Relaxed structures: P6/mmm YSi2(11-20) on F-43m AlAs(110)

5 cells of YSi2(11-20) on 6 of AlAs(110), with [1-100] along [1-1-2]; the film is strained by −1.2% and −1.5% in the plane and +1.7% along its normal. The learned potential PET-MAD placed the film on the substrate, for up to three pairs of terminations. DFT then relaxed up to 6 Å on each side of the interface, with the rest of the substrate held and the rest of the film rigid, and the same atoms of each slab alone.

The strained slab of P6/mmm YSi2(11-20) alone (60 Si and 30 Y atoms), relaxed in r2SCAN+rVV10:
90
Lattice="4.0073 5.6672 0 -16.0292 11.3344 0 0 0 24" pbc="T T F"
Si -1.614 2.699 6.895
Si -0.23 4.652 6.895
Si -4.819 4.965 6.895
Si -3.436 6.919 6.895
Si -8.025 7.232 6.895
Si -6.641 9.186 6.895
Si -11.231 9.499 6.895
Si -9.847 11.453 6.895
Si -14.437 11.766 6.895
Si -13.053 13.72 6.895
Y 2.685 5.376 7.133
Y -0.521 7.643 7.133
Y -3.727 9.91 7.133
Y -6.933 12.177 7.133
Y -10.138 14.443 7.133
Si -2.246 1.801 8.971
Y 0.681 2.542 8.966
Si -5.452 4.068 8.971
Y -2.525 4.809 8.966
Si 0.403 5.55 8.97
Si -8.658 6.335 8.971
Y -5.73 7.076 8.966
Si -2.803 7.817 8.97
Si -11.863 8.601 8.971
Y -8.936 9.342 8.966
Si -6.009 10.084 8.97
Si -15.069 10.868 8.971
Y -12.142 11.609 8.966
Si -9.215 12.351 8.97
Si -12.421 14.618 8.97
Si -1.587 2.737 11.001
Si -0.257 4.613 11
Si -4.793 5.003 11.001
Y 2.685 5.375 11.015
Si -3.463 6.88 11
Si -7.998 7.27 11.001
Y -0.521 7.642 11.015
Si -6.669 9.147 11
Si -11.204 9.537 11.001
Y -3.726 9.909 11.015
Si -9.874 11.414 11
Si -14.41 11.804 11.001
Y -6.932 12.176 11.015
Si -13.08 13.681 11
Y -10.138 14.443 11.015
Si -2.255 1.784 13.015
Y 0.681 2.542 12.997
Si -5.461 4.051 13.015
Y -2.525 4.809 12.997
Si 0.413 5.564 13.013
Si -8.667 6.318 13.015
Y -5.73 7.076 12.997
Si -2.793 7.831 13.013
Si -11.873 8.585 13.015
Y -8.936 9.342 12.997
Si -5.999 10.098 13.013
Si -15.079 10.852 13.015
Y -12.142 11.609 12.997
Si -9.205 12.365 13.013
Si -12.41 14.632 13.013
Si -1.614 2.703 15.058
Si -0.235 4.646 15.055
Si -4.82 4.97 15.058
Y 2.685 5.374 15.068
Si -3.44 6.913 15.055
Si -8.026 7.237 15.058
Y -0.521 7.641 15.068
Si -6.646 9.18 15.055
Si -11.232 9.504 15.058
Y -3.727 9.908 15.068
Si -9.852 11.447 15.055
Si -14.438 11.77 15.058
Y -6.932 12.174 15.068
Si -13.058 13.714 15.055
Y -10.138 14.441 15.068
Y 0.678 2.542 16.896
Y -2.528 4.809 16.896
Y -5.734 7.076 16.896
Y -8.94 9.343 16.896
Y -12.146 11.61 16.896
Si -2.231 1.824 17.158
Si -5.437 4.09 17.158
Si 0.385 5.524 17.153
Si -8.643 6.357 17.158
Si -2.821 7.791 17.153
Si -11.849 8.624 17.158
Si -6.026 10.058 17.153
Si -15.055 10.891 17.158
Si -9.232 12.325 17.153
Si -12.438 14.592 17.153
